Relaxed structures from a DFT study of the aqueous cleavage of the Ge-O bond of Ge(OH)3-OSiH3 (a cluster model of SiGe's oxide) by HF2⁻ with NH4⁺; 3 further explicit waters, its parts already together

They can include metastable forms and fragments. Learned potentials proposed many of the starting structures.

The reactants' complex (2 F, 1 Ge, 17 H, 1 N, 7 O and 1 Si atoms, singlet), relaxed in B3LYP-D4 in a continuum of water:
29
pbc="F F F"
O 1.285 0.648 -0.09
Ge 0.597 -0.075 1.381
O -0.669 -1.271 1.029
O 0.034 1.237 2.415
O 1.837 -0.942 2.284
Si 3.28 -1.7 2.019
F -2.456 -0.11 -1.976
F -2.968 -0.16 0.265
N -0.764 2.109 -1.412
O 1.953 -1.205 -1.895
O -2.149 2.231 1.111
O -0.571 -2.187 -1.638
H 1.581 -0.027 -0.769
H -1.544 -0.851 0.821
H -0.768 1.671 2.022
H 3.88 -1.969 3.346
H 4.185 -0.836 1.222
H 3.065 -2.977 1.296
H -2.601 1.386 0.87
H -1.303 2.476 -0.606
H -1.342 1.391 -1.882
H -0.518 2.862 -2.061
H 0.092 1.649 -1.03
H 2.122 -0.844 -2.779
H 1.047 -1.608 -1.943
H -2.816 2.784 1.545
H -2.73 -0.139 -0.926
H -0.553 -2.029 -0.668
H -1.209 -1.515 -1.951

The products' complex (2 F, 1 Ge, 17 H, 1 N, 7 O and 1 Si atoms, singlet), relaxed in B3LYP-D4 in a continuum of water:
29
pbc="F F F"
O 1.523 -0.077 -1.4
Ge 0.695 1.514 -1.207
O -0.729 1.67 -0.127
O 1.346 2.968 -2.031
O -0.971 -2.113 1.192
Si -1.904 -2.332 -0.157
F 1.811 1.875 0.228
F -0.391 1.119 -2.705
N 1.853 -1.71 0.86
O 1.97 0.569 2.575
O -0.803 0.302 2.238
O -2.941 1.11 -1.766
H 1.118 -0.57 -2.133
H -1.575 1.516 -0.608
H 2.544 -2.463 0.794
H -1.98 -3.794 -0.39
H -3.268 -1.781 0.044
H -1.296 -1.681 -1.345
H 0.925 3.067 -2.9
H 2.09 -1.06 1.633
H -2.195 1.064 -2.397
H 0.904 -2.095 1.028
H -0.953 -1.201 1.62
H 2.011 1.16 1.79
H 2.519 0.982 3.258
H 1.82 -1.156 -0.027
H -0.805 0.843 1.409
H 0.123 0.375 2.555
H -3.443 1.897 -2.029

An intermediate (2 F, 1 Ge, 17 H, 1 N, 7 O and 1 Si atoms, singlet), relaxed in B3LYP-D4 in a continuum of water:
29
pbc="F F F"
O 2.407 0.165 1.227
Ge 0.872 -0.648 0.759
O 0.332 -0.711 -0.967
O -0.352 -1.147 1.996
O 1.671 -2.316 0.692
Si 3.191 -2.853 0.96
F 0.028 1.079 0.823
F -2.331 1.608 -2.789
N -2.613 1.242 -0.011
O -2.938 -1.365 1.02
O 0.941 3.109 -0.74
O 0.025 1.37 -2.614
H 2.269 1.116 1.355
H 0.66 -1.529 -1.376
H -0.13 -2.042 2.302
H 3.201 -4.323 0.739
H 3.642 -2.592 2.353
H 4.178 -2.238 0.032
H -2.653 1.362 -1.04
H -2.914 0.28 0.265
H -1.27 1.513 -2.732
H -3.208 1.941 0.445
H -1.63 1.349 0.306
H -2.945 -2.081 0.367
H -2.014 -1.347 1.368
H 0.637 2.469 -0.06
H 0.415 3.909 -0.588
H 0.364 2.115 -2.051
H 0.164 0.565 -2.04

An intermediate (2 F, 1 Ge, 17 H, 1 N, 7 O and 1 Si atoms, singlet), relaxed in B3LYP-D4 in a continuum of water:
29
pbc="F F F"
O 2.144 2.138 0.854
Ge 0.408 2.04 0.423
O -0.086 1.689 -1.255
O -0.864 1.999 1.657
O 0.775 -0.001 0.716
Si 2.228 -0.762 1.091
F 0.229 3.849 0.221
F -1.154 -1.522 0.365
N -2.517 0.235 -1.16
O -0.016 -2.612 -1.763
O -1.886 -0.369 2.64
O 1.165 -0.29 -2.587
H 2.453 3.057 0.823
H 0.416 0.936 -1.674
H -1.112 1.105 1.998
H 1.913 -2.208 1.134
H 2.712 -0.311 2.412
H 3.232 -0.498 0.04
H -2.127 -0.539 -0.568
H -3.294 0.695 -0.676
H -0.031 -0.619 0.553
H -2.847 -0.132 -2.058
H -1.738 0.914 -1.311
H 0.604 -3.3 -1.478
H -0.459 -2.302 -0.935
H -1.674 -0.936 1.861
H -1.396 -0.759 3.378
H 2.116 -0.333 -2.405
H 0.804 -1.166 -2.295
